Relaxed structures: Fm-3m SnTe(100) on Fm-3m PbF2(110)

6 cells of SnTe(100) on 5 of PbF2(110), with [01-3] along [1-11]; the film is strained by +4.0% and −2.0% in the plane and +0.1% along its normal. The learned potential PET-MAD placed the film on the substrate, for up to three pairs of terminations. DFT then relaxed up to 6 Å on each side of the interface, with the rest of the substrate held and the rest of the film rigid, and the same atoms of each slab alone.

The interface (90 F, 45 Pb, 42 Sn and 42 Te atoms), relaxed in r2SCAN+rVV10:
219
Lattice="-8.335 5.8937 0 -4.1675 -11.7875 0 0 0 51.84" pbc="T T F"
F -10.419 -7.29 6.623
F -6.251 -7.29 6.623
Pb -8.353 -5.896 6.581
Pb -4.185 -5.896 6.581
F -10.417 -4.505 6.644
F -6.249 -4.505 6.644
F -2.082 -4.505 6.644
F -10.419 -1.397 6.623
F -6.251 -1.397 6.623
F -2.084 -1.397 6.623
Pb -8.353 -0.002 6.581
Pb -4.185 -0.002 6.581
Pb -0.018 -0.002 6.581
F -6.249 1.389 6.644
F -2.082 1.389 6.644
F -4.168 -10.387 8.485
Pb -6.255 -8.841 8.461
F -8.339 -7.297 8.48
F -4.171 -7.297 8.48
F -8.336 -4.494 8.485
F -4.168 -4.494 8.485
Pb -10.422 -2.947 8.461
Pb -6.255 -2.947 8.461
Pb -2.087 -2.947 8.461
F -8.339 -1.404 8.48
F -4.171 -1.404 8.48
F -8.336 1.4 8.485
F -4.168 1.4 8.485
Pb -6.255 2.947 8.461
F -8.339 4.49 8.48
F -10.416 -7.358 10.691
F -6.248 -7.358 10.691
Pb -8.34 -5.897 10.706
Pb -4.172 -5.897 10.706
F -10.419 -4.437 10.698
F -6.252 -4.437 10.698
F -2.084 -4.437 10.698
F -10.416 -1.464 10.691
F -6.248 -1.464 10.691
F -2.081 -1.464 10.691
Pb -8.34 -0.003 10.706
Pb -4.172 -0.003 10.706
Pb -0.005 -0.003 10.706
F -6.252 1.457 10.698
F -2.084 1.457 10.698
F -4.168 -10.314 12.763
Pb -6.251 -8.841 12.763
F -8.335 -7.367 12.763
F -4.168 -7.367 12.763
F -8.335 -4.42 12.763
F -4.168 -4.42 12.763
Pb -10.419 -2.947 12.763
Pb -6.251 -2.947 12.763
Pb -2.084 -2.947 12.763
F -8.335 -1.473 12.763
F -4.168 -1.473 12.763
F -8.335 1.473 12.763
F -4.168 1.473 12.763
Pb -6.251 2.947 12.763
F -8.335 4.42 12.763
F -6.251 -7.367 14.847
Pb -8.335 -5.894 14.847
Pb -4.168 -5.894 14.847
F -10.419 -4.42 14.847
F -6.251 -4.42 14.847
F -2.084 -4.42 14.847
F -10.419 -1.473 14.847
F -6.251 -1.473 14.847
F -2.084 -1.473 14.847
Pb -8.335 0 14.847
Pb -4.168 0 14.847
Pb 0 0 14.847
F -6.251 1.473 14.847
F -2.084 1.473 14.847
F -6.251 4.42 14.847
F -4.168 -10.314 16.93
Pb -6.251 -8.841 16.93
F -8.335 -7.367 16.93
F -4.168 -7.367 16.93
F -8.335 -4.42 16.93
F -4.168 -4.42 16.93
Pb -10.419 -2.947 16.93
Pb -6.251 -2.947 16.93
Pb -2.084 -2.947 16.93
F -8.335 -1.473 16.93
F -4.168 -1.473 16.93
F -8.335 1.473 16.93
F -4.168 1.473 16.93
Pb -6.251 2.947 16.93
F -8.335 4.42 16.93
F -10.43 -7.351 18.971
F -6.227 -7.341 18.959
Pb -8.327 -5.891 18.981
Pb -4.169 -5.902 18.987
F -10.418 -4.444 18.962
F -6.243 -4.415 18.975
F -2.085 -1.486 18.989
F -10.399 -1.432 18.953
Pb -8.337 0.008 18.983
Pb -4.151 0.004 18.998
F -6.246 1.438 18.967
F -2.1 1.442 18.96
Pb -8.332 5.878 18.986
F -2.059 -4.365 19.105
F -6.243 -1.532 19.11
F -4.104 -10.358 21.117
Pb -6.237 -8.865 21.121
F -4.113 -7.402 21.06
F -8.372 -7.346 21.112
F -8.231 -4.456 21.146
F -8.308 -1.416 21.12
F -8.364 1.433 21.141
F -4.245 1.47 21.119
F -4.18 -4.467 21.173
Pb -10.399 -2.977 21.151
Pb -2.083 -2.956 21.192
Pb -6.232 -2.916 21.16
F -4.12 -1.405 21.216
Pb -6.258 2.966 21.156
F -8.402 4.489 21.215
F -2.055 1.201 22.787
F -6.272 -7.213 22.862
F -2.075 -4.566 22.946
F -6.255 -1.311 22.905
F -10.3 -7.291 23.027
F -10.448 -4.517 22.992
F -10.405 -1.412 22.986
F -6.234 1.399 22.983
Pb -4.083 -5.951 23.076
Pb -12.455 -5.862 23.119
Pb -8.347 -5.932 23.068
Pb -8.347 -0.001 23.054
Pb -4.272 0.053 23.115
F -6.094 -4.235 23.687
F -2.041 -1.702 23.665
Sn -6.239 -3.969 25.902
Sn -2.123 -2.037 25.869
Te -7.613 2.879 26.096
Te -3.384 -4.938 26.227
Te -9.639 -3.019 26.185
Te -5.523 -1.043 26.229
Te -1.38 0.959 26.233
Sn -4.146 -7.985 26.272
Te -7.613 -6.918 26.262
Sn -10.463 -5.958 26.344
Sn -4.241 1.98 26.273
Sn -8.379 -0.068 26.414
Te -4.435 -7.913 29.244
Sn -9.416 -3.045 29.226
Te -4.492 1.918 29.239
Sn -7.512 2.898 29.18
Sn -5.397 -10.91 29.263
Sn -7.361 -6.911 29.313
Te -10.739 -5.948 29.279
Sn -3.315 -4.947 29.289
Te -6.506 -3.992 29.314
Te -2.355 -2.02 29.313
Sn -5.272 -1.077 29.272
Te -8.639 -0.058 29.33
Te -5.431 -10.871 32.517
Sn -4.389 -7.924 32.517
Te -7.515 -6.942 32.517
Sn -10.64 -5.96 32.517
Te -3.347 -4.978 32.517
Sn -6.473 -3.995 32.517
Te -9.598 -3.013 32.517
Sn -2.305 -2.031 32.517
Te -5.431 -1.048 32.517
Sn -8.556 -0.066 32.517
Sn -4.389 1.898 32.517
Te -7.515 2.881 32.517
Sn -5.431 -10.871 35.688
Te -4.389 -7.924 35.688
Sn -7.515 -6.942 35.688
Te -10.64 -5.96 35.688
Sn -3.347 -4.978 35.688
Te -6.473 -3.995 35.688
Sn -9.598 -3.013 35.688
Te -2.305 -2.031 35.688
Sn -5.431 -1.048 35.688
Te -8.556 -0.066 35.688
Te -4.389 1.898 35.688
Sn -7.515 2.881 35.688
Te -5.431 -10.871 38.858
Sn -4.389 -7.924 38.858
Te -7.515 -6.942 38.858
Sn -10.64 -5.96 38.858
Te -3.347 -4.978 38.858
Sn -6.473 -3.995 38.858
Te -9.598 -3.013 38.858
Sn -2.305 -2.031 38.858
Te -5.431 -1.048 38.858
Sn -8.556 -0.066 38.858
Sn -4.389 1.898 38.858
Te -7.515 2.881 38.858
Sn -5.423 -10.868 42.135
Te -4.487 -7.923 42.093
Sn -7.506 -6.939 42.135
Te -10.738 -5.958 42.093
Sn -3.339 -4.974 42.135
Te -6.571 -3.994 42.093
Sn -9.59 -3.01 42.135
Te -2.403 -2.029 42.093
Sn -5.423 -1.045 42.135
Te -8.655 -0.065 42.093
Te -4.487 1.9 42.093
Sn -7.506 2.884 42.135
Sn -4.264 -7.916 45.083
Sn -10.515 -5.951 45.083
Sn -6.348 -3.987 45.083
Sn -2.18 -2.022 45.083
Sn -8.431 -0.058 45.083
Sn -4.264 1.907 45.083
Te -7.662 -6.937 45.168
Te -3.494 -4.972 45.168
Te -9.745 -3.008 45.168
Te -5.578 -1.043 45.168
Te -1.41 0.922 45.168
Te -7.662 2.886 45.168

The strained slab of Fm-3m SnTe(100) alone (42 Sn and 42 Te atoms), relaxed in r2SCAN+rVV10:
84
Lattice="-8.335 5.8937 0 -4.1675 -11.7875 0 0 0 32" pbc="T T F"
Te -7.615 -6.932 6.52
Te -3.442 -4.96 6.521
Te -9.705 -3.003 6.524
Te -5.53 -1.038 6.52
Te -1.36 0.932 6.524
Te -7.612 2.888 6.521
Sn -4.213 -7.915 6.604
Sn -10.46 -5.947 6.605
Sn -6.288 -3.976 6.607
Sn -2.119 -2.021 6.604
Sn -8.374 -0.052 6.603
Sn -4.2 1.917 6.6
Sn -5.367 -10.866 9.557
Te -4.456 -7.911 9.599
Sn -7.453 -6.932 9.556
Te -10.709 -5.951 9.6
Sn -3.285 -4.973 9.557
Te -6.539 -3.986 9.597
Sn -9.538 -3.007 9.558
Te -2.372 -2.02 9.598
Sn -5.368 -1.039 9.557
Te -8.624 -0.058 9.598
Te -4.453 1.908 9.598
Sn -7.452 2.888 9.556
Te -5.376 -10.867 12.829
Sn -4.334 -7.92 12.829
Te -7.46 -6.938 12.829
Sn -10.585 -5.955 12.829
Te -3.292 -4.973 12.829
Sn -6.418 -3.991 12.829
Te -9.543 -3.008 12.829
Sn -2.25 -2.026 12.829
Te -5.376 -1.044 12.829
Sn -8.502 -0.062 12.829
Sn -4.334 1.903 12.829
Te -7.46 2.885 12.829
Sn -5.376 -10.867 15.999
Te -4.334 -7.92 15.999
Sn -7.46 -6.938 15.999
Te -10.585 -5.955 15.999
Sn -3.292 -4.973 15.999
Te -6.418 -3.991 15.999
Sn -9.543 -3.008 15.999
Te -2.25 -2.026 15.999
Sn -5.376 -1.044 15.999
Te -8.502 -0.062 15.999
Te -4.334 1.903 15.999
Sn -7.46 2.885 15.999
Te -5.376 -10.867 19.169
Sn -4.334 -7.92 19.169
Te -7.46 -6.938 19.169
Sn -10.585 -5.955 19.169
Te -3.292 -4.973 19.169
Sn -6.418 -3.991 19.169
Te -9.543 -3.008 19.169
Sn -2.25 -2.026 19.169
Te -5.376 -1.044 19.169
Sn -8.502 -0.062 19.169
Sn -4.334 1.903 19.169
Te -7.46 2.885 19.169
Sn -5.368 -10.864 22.447
Te -4.432 -7.918 22.405
Sn -7.452 -6.934 22.447
Te -10.683 -5.954 22.405
Sn -3.284 -4.97 22.447
Te -6.516 -3.989 22.405
Sn -9.535 -3.005 22.447
Te -2.348 -2.025 22.405
Sn -5.368 -1.041 22.447
Te -8.6 -0.06 22.405
Te -4.432 1.905 22.405
Sn -7.452 2.888 22.447
Sn -4.209 -7.911 25.395
Sn -10.46 -5.947 25.395
Sn -6.293 -3.982 25.395
Sn -2.125 -2.017 25.395
Sn -8.376 -0.053 25.395
Sn -4.209 1.912 25.395
Te -7.607 -6.932 25.48
Te -3.439 -4.968 25.48
Te -9.69 -3.003 25.48
Te -5.523 -1.038 25.48
Te -1.355 0.926 25.48
Te -7.607 2.891 25.48
